Relaxed surfaces of Sc2VC2 (C2/c)

Miller indices refer to the conventional cell with roughly a = 5.4 Å, b = 9.6 Å, c = 5.4 Å, beta = 107.3°. A slab's termination, or an adsorbate's site, needn't be the most stable one. Unless it was free, the lattice is the bulk crystal's, which may come from another functional.

A (10-1) slab (20 C, 20 Sc and 10 V atoms), relaxed in r2SCAN:
50
Lattice="6.4153 0 0 0 9.7609 0 0 0 23.8112" pbc="T T F"
C 0.686 0.746 7.476
Sc 2.416 2.371 7.504
Sc 5.623 2.509 7.504
C 3.894 4.135 7.476
Sc 5.601 5.628 7.547
Sc 2.394 9.014 7.547
C 4.105 0.76 7.678
C 0.897 4.12 7.678
V 2.398 5.294 7.748
V 5.605 9.347 7.748
C 2.335 5.602 9.63
C 5.543 9.039 9.63
Sc 4.018 7.238 9.729
Sc 0.81 7.403 9.729
V 3.942 0.495 9.759
Sc 0.855 0.835 9.751
Sc 4.063 4.045 9.751
V 0.735 4.386 9.759
C 5.687 5.664 9.814
C 2.479 8.977 9.814
C 3.928 0.769 11.791
C 0.721 4.112 11.791
Sc 5.617 2.356 11.906
Sc 2.41 2.525 11.906
V 5.617 5.345 11.906
Sc 2.41 5.649 11.906
Sc 5.617 8.992 11.906
V 2.41 9.296 11.906
C 0.891 0.769 12.02
C 4.099 4.112 12.02
C 5.548 5.664 13.997
C 2.341 8.977 13.997
V 0.877 0.495 14.052
Sc 3.965 0.835 14.06
Sc 0.757 4.045 14.06
V 4.085 4.386 14.052
Sc 0.802 7.238 14.082
Sc 4.01 7.403 14.082
C 2.485 5.602 14.181
C 5.692 9.039 14.181
C 0.715 0.76 16.133
C 3.922 4.12 16.133
V 2.422 5.294 16.063
V 5.63 9.347 16.063
C 4.133 0.746 16.335
Sc 2.404 2.371 16.307
Sc 5.611 2.509 16.307
C 0.926 4.135 16.335
Sc 5.634 5.628 16.264
Sc 2.426 9.014 16.264

A (10-1) slab with Sc2V beyond the crystal's formula (38 C, 40 Sc and 20 V atoms), relaxed in r2SCAN:
98
Lattice="6.4153 0 0 0 19.5218 0 0 0 23.8112" pbc="T T F"
C 0.731 0.743 7.474
Sc 2.41 2.313 7.525
Sc 5.73 2.455 7.537
C 0.677 10.501 7.48
Sc 2.411 12.135 7.511
Sc 5.621 12.277 7.509
C 3.891 13.901 7.481
Sc 2.423 18.747 7.546
Sc 5.725 5.724 7.565
Sc 2.391 9.02 7.567
Sc 5.601 15.392 7.551
C 4.135 0.759 7.66
C 0.953 4.114 7.654
C 4.096 10.54 7.7
C 0.894 13.879 7.686
V 5.623 19.086 7.749
V 2.279 5.451 7.797
V 5.581 9.363 7.76
V 2.394 15.055 7.755
C 2.32 5.629 9.635
C 5.541 9.052 9.639
C 2.337 15.36 9.636
C 5.551 18.791 9.628
V 3.956 0.489 9.746
Sc 4.045 4.085 9.739
Sc 4.025 7.245 9.696
Sc 4.024 16.997 9.738
Sc 0.817 17.159 9.725
Sc 0.871 0.811 9.759
V 0.727 4.382 9.755
C 5.659 5.66 9.787
Sc 0.805 7.405 9.755
C 2.473 8.988 9.833
V 3.932 10.263 9.786
Sc 0.851 10.6 9.764
Sc 4.061 13.805 9.76
V 0.73 14.149 9.765
C 5.685 15.423 9.82
C 2.49 18.73 9.812
C 3.935 0.775 11.778
C 0.723 4.102 11.776
C 3.934 10.532 11.821
C 0.716 13.876 11.794
Sc 5.614 2.355 11.885
Sc 2.41 2.524 11.888
V 5.621 5.347 11.886
Sc 2.409 5.648 11.903
Sc 5.618 8.994 11.908
V 2.406 9.294 11.925
Sc 5.617 12.118 11.923
Sc 2.413 12.286 11.926
V 5.608 15.109 11.911
Sc 2.408 15.412 11.908
Sc 5.619 18.751 11.903
V 2.419 19.054 11.9
C 0.896 0.766 12.017
C 4.093 4.11 11.99
C 0.889 10.539 12.035
C 4.092 13.866 12.033
V 0.882 0.493 14.046
Sc 0.761 4.041 14.047
V 4.095 4.378 14.025
C 5.554 5.653 13.978
C 2.368 8.981 14.025
C 5.537 15.433 13.999
C 2.342 18.74 13.991
Sc 3.966 0.837 14.051
Sc 0.807 7.237 14.057
Sc 4.002 7.396 14.116
V 0.885 10.26 14.056
Sc 3.982 10.556 14.072
Sc 0.741 13.831 14.052
V 4.071 14.152 14.065
Sc 0.795 17.004 14.086
Sc 4.003 17.167 14.073
C 2.487 5.589 14.172
C 5.708 9.012 14.176
C 2.476 15.372 14.183
C 5.691 18.804 14.175
V 5.748 9.19 16.014
C 0.718 0.762 16.126
C 3.932 4.101 16.111
V 2.446 5.279 16.051
V 2.405 15.077 16.062
V 5.634 19.108 16.056
Sc 5.637 5.621 16.244
Sc 2.303 8.917 16.246
C 0.659 10.528 16.157
C 3.892 13.882 16.151
C 4.137 0.741 16.33
Sc 2.406 2.365 16.302
Sc 5.616 2.506 16.3
C 0.935 4.141 16.332
Sc 2.297 12.186 16.274
Sc 5.617 12.328 16.286
C 0.881 13.898 16.338
Sc 5.605 15.416 16.265
Sc 2.426 18.771 16.26

A (10-1) slab with Sc2V beyond the crystal's formula (18 C, 20 Sc and 10 V atoms), relaxed in r2SCAN:
48
Lattice="6.4153 0 0 0 9.7609 0 0 0 23.8112" pbc="T T F"
C 2.33 5.621 7.482
Sc 4.011 7.198 7.541
Sc 0.919 0.847 7.57
Sc 4.029 4.114 7.569
Sc 0.92 7.345 7.551
C 5.734 5.659 7.68
C 2.559 8.998 7.653
V 3.887 0.572 7.8
V 0.792 4.461 7.76
C 3.936 0.742 9.638
C 0.743 4.163 9.637
Sc 5.641 2.361 9.706
C 0.854 0.777 9.791
Sc 2.423 2.518 9.752
C 4.095 4.099 9.831
V 5.556 5.379 9.774
Sc 2.476 5.694 9.776
Sc 5.657 8.963 9.754
V 2.336 9.264 9.758
C 5.552 5.658 11.806
C 2.332 8.985 11.775
V 0.811 0.47 11.891
Sc 4.02 0.769 11.905
Sc 0.816 4.111 11.906
V 4.025 4.41 11.921
Sc 0.812 7.237 11.905
Sc 4.024 7.405 11.906
C 2.504 5.656 12.036
C 5.699 8.984 12.005
C 0.741 0.782 13.98
C 3.982 4.103 14.02
Sc 2.36 8.948 14.036
V 5.695 9.263 14.037
Sc 2.413 2.362 14.059
Sc 5.61 2.519 14.105
V 2.5 5.377 14.053
Sc 5.594 5.679 14.057
C 4.093 0.717 14.174
C 0.9 4.138 14.173
V 0.949 4.309 16.011
V 4.044 0.419 16.051
C 5.517 8.982 16.132
Sc 0.807 0.767 16.242
Sc 3.917 4.033 16.242
C 2.277 5.644 16.158
Sc 3.916 7.296 16.261
Sc 0.825 7.444 16.27
C 2.506 9.02 16.329

A (10-1) slab with Sc6V beyond the crystal's formula (42 C, 48 Sc and 22 V atoms), relaxed in r2SCAN:
112
Lattice="9.7609 0 0 0 12.8306 0 0 0 25.9799" pbc="T T F"
C 4.125 2.475 7.493
Sc 2.611 7.23 7.534
C 4.169 8.909 7.477
Sc 2.428 10.302 7.541
Sc 2.593 0.768 7.584
Sc 5.641 0.81 7.574
Sc 8.833 3.879 7.626
Sc 2.545 4.015 7.566
C 4.187 5.507 7.617
Sc 5.674 7.202 7.555
Sc 8.956 10.277 7.55
C 0.768 8.642 7.665
C 4.108 11.927 7.678
V 5.372 3.963 7.788
V 9.194 7.311 7.824
V 5.32 10.465 7.77
C 9.035 0.952 9.647
C 5.621 10.497 9.647
C 5.601 4.067 9.66
Sc 0.794 5.539 9.746
Sc 7.405 5.589 9.716
C 9.034 7.29 9.66
Sc 7.256 8.821 9.743
Sc 7.406 12.022 9.736
Sc 0.781 12.085 9.731
C 5.678 0.719 9.814
Sc 4.027 2.34 9.778
V 0.458 2.4 9.831
Sc 7.236 2.397 9.798
C 8.987 3.929 9.778
V 4.379 5.658 9.752
C 5.664 7.133 9.819
Sc 4.085 8.769 9.771
V 0.51 8.887 9.767
C 9.022 10.4 9.763
V 4.399 12.088 9.774
C 0.76 2.482 11.785
C 4.102 5.699 11.778
C 0.774 8.905 11.781
C 4.106 12.105 11.785
Sc 2.356 0.78 11.936
V 5.337 0.807 11.91
Sc 8.961 0.774 11.923
Sc 2.522 4.013 11.919
Sc 5.645 4.01 11.921
V 9.291 4.032 11.928
Sc 2.351 7.216 11.908
V 5.334 7.218 11.904
Sc 8.985 7.209 11.923
Sc 2.523 10.423 11.899
Sc 5.669 10.417 11.915
V 9.295 10.429 11.889
C 4.092 2.318 12.044
C 0.775 5.53 12.021
C 4.105 8.734 12.036
C 0.779 11.946 12.006
C 5.669 0.874 13.936
C 5.656 7.288 13.944
Sc 7.405 2.411 14.044
C 8.982 4.076 13.974
C 8.986 10.492 13.959
Sc 0.8 2.418 14.057
V 4.424 2.385 14.07
V 0.466 5.593 14.091
Sc 4.092 5.605 14.065
Sc 7.237 5.599 14.081
Sc 0.776 8.813 14.057
V 4.427 8.804 14.076
Sc 7.41 8.805 14.072
V 0.47 11.99 14.052
Sc 4.116 12.012 14.059
Sc 7.239 12.009 14.061
C 9 0.709 14.195
C 5.655 3.917 14.195
C 8.987 7.117 14.199
C 5.659 10.323 14.202
V 9.303 0.792 16.149
Sc 2.525 0.795 16.181
Sc 5.734 0.852 16.202
C 4.082 2.472 16.166
V 5.361 3.934 16.206
Sc 8.98 3.937 16.249
Sc 2.355 4 16.243
C 0.739 5.622 16.217
V 9.251 7.135 16.212
Sc 2.505 7.201 16.237
Sc 5.676 7.253 16.209
C 4.097 8.889 16.161
V 5.382 10.364 16.228
Sc 8.967 10.483 16.234
C 0.773 12.093 16.202
C 0.726 2.239 16.333
C 4.139 5.525 16.333
C 0.727 8.731 16.32
Sc 2.356 10.433 16.264
C 4.16 11.955 16.32
V 4.441 5.557 18.21
V 0.567 8.711 18.156
V 4.389 12.059 18.192
C 5.653 4.095 18.302
C 8.993 7.38 18.315
Sc 4.12 2.382 18.406
Sc 7.167 2.424 18.396
Sc 0.805 5.745 18.43
Sc 7.333 5.72 18.438
Sc 4.087 8.82 18.425
Sc 7.15 8.792 18.445
C 5.574 10.515 18.363
Sc 7.216 12.007 18.414
Sc 0.928 12.143 18.354
C 5.636 0.716 18.487
C 5.592 7.113 18.503

A (10-1) slab with Sc8V2 beyond the crystal's formula (40 C, 48 Sc and 22 V atoms), relaxed in r2SCAN:
110
Lattice="9.7609 0 0 0 12.8306 0 0 0 25.9799" pbc="T T F"
C 4.178 2.489 7.487
C 0.802 12.076 7.48
Sc 2.553 0.773 7.562
Sc 5.688 0.794 7.563
Sc 2.432 3.867 7.565
Sc 8.964 3.887 7.557
Sc 5.62 7.132 7.558
Sc 9.04 10.417 7.578
Sc 2.451 10.541 7.567
C 4.201 11.902 7.644
C 0.764 2.268 7.681
C 4.078 5.501 7.653
Sc 2.429 7.009 7.677
V 9.374 0.767 7.765
V 5.311 4.022 7.768
V 5.531 10.572 7.829
C 9.066 0.855 9.646
C 5.593 4.061 9.65
Sc 7.306 5.525 9.732
Sc 7.208 8.832 9.708
C 5.643 10.496 9.675
Sc 7.442 12.004 9.727
C 5.69 0.724 9.832
Sc 4.072 2.327 9.773
Sc 7.253 2.385 9.765
V 0.497 2.455 9.76
C 8.988 3.976 9.754
Sc 0.763 5.627 9.76
V 4.361 5.669 9.759
C 5.668 7.15 9.767
Sc 4.05 8.787 9.752
C 9.031 10.275 9.777
Sc 0.861 11.947 9.781
V 4.415 12.094 9.786
V 0.636 8.932 9.883
C 0.763 2.489 11.783
C 4.099 5.698 11.778
C 0.788 8.892 11.797
C 4.123 12.112 11.786
Sc 2.354 0.8 11.939
V 5.35 0.813 11.915
Sc 8.991 0.775 11.917
Sc 2.511 4.008 11.891
Sc 5.637 4 11.91
V 9.289 4.017 11.878
Sc 2.356 7.196 11.89
V 5.343 7.221 11.894
Sc 8.974 7.2 11.938
Sc 2.544 10.424 11.938
Sc 5.67 10.409 11.932
V 9.301 10.448 11.935
C 4.093 2.316 12.037
C 0.762 5.544 11.991
C 4.101 8.738 12.025
C 0.788 11.94 12.056
C 5.668 0.876 13.943
C 8.973 4.082 13.924
Sc 7.407 2.391 14.041
V 0.46 5.574 14.045
Sc 4.091 5.613 14.048
Sc 7.217 5.598 14.042
C 5.659 7.284 13.955
Sc 0.787 8.822 14.042
C 8.999 10.478 13.989
Sc 0.77 2.416 14.063
V 4.411 2.378 14.064
V 4.418 8.801 14.085
Sc 7.404 8.826 14.09
V 0.472 12.005 14.102
Sc 4.124 12.022 14.069
Sc 7.25 12.014 14.089
C 8.998 0.702 14.197
C 5.638 3.91 14.194
C 8.973 7.13 14.183
C 5.662 10.324 14.202
C 4.071 2.468 16.148
V 9.125 7.089 16.097
V 9.264 0.736 16.219
Sc 2.508 0.806 16.215
Sc 5.689 0.865 16.207
V 5.346 3.928 16.194
Sc 8.9 4.075 16.199
C 0.73 5.747 16.203
Sc 5.711 7.235 16.228
C 4.092 8.872 16.213
V 5.399 10.353 16.221
Sc 8.998 10.395 16.22
Sc 2.454 10.497 16.248
C 0.773 12.046 16.226
C 0.695 2.336 16.334
Sc 2.318 4.018 16.253
C 4.118 5.526 16.305
Sc 2.553 7.19 16.272
C 4.168 11.961 16.33
V 0.387 2.424 18.215
V 4.23 5.45 18.151
V 4.45 12 18.211
C 8.996 0.923 18.299
C 5.56 4.12 18.336
Sc 7.332 9.013 18.303
C 5.683 10.521 18.327
Sc 4.073 2.397 18.416
Sc 7.208 2.419 18.418
Sc 7.31 5.481 18.413
Sc 0.721 5.605 18.402
Sc 4.141 8.89 18.422
Sc 0.797 12.135 18.423
Sc 7.329 12.155 18.415
C 5.583 0.703 18.493
C 8.959 3.946 18.5
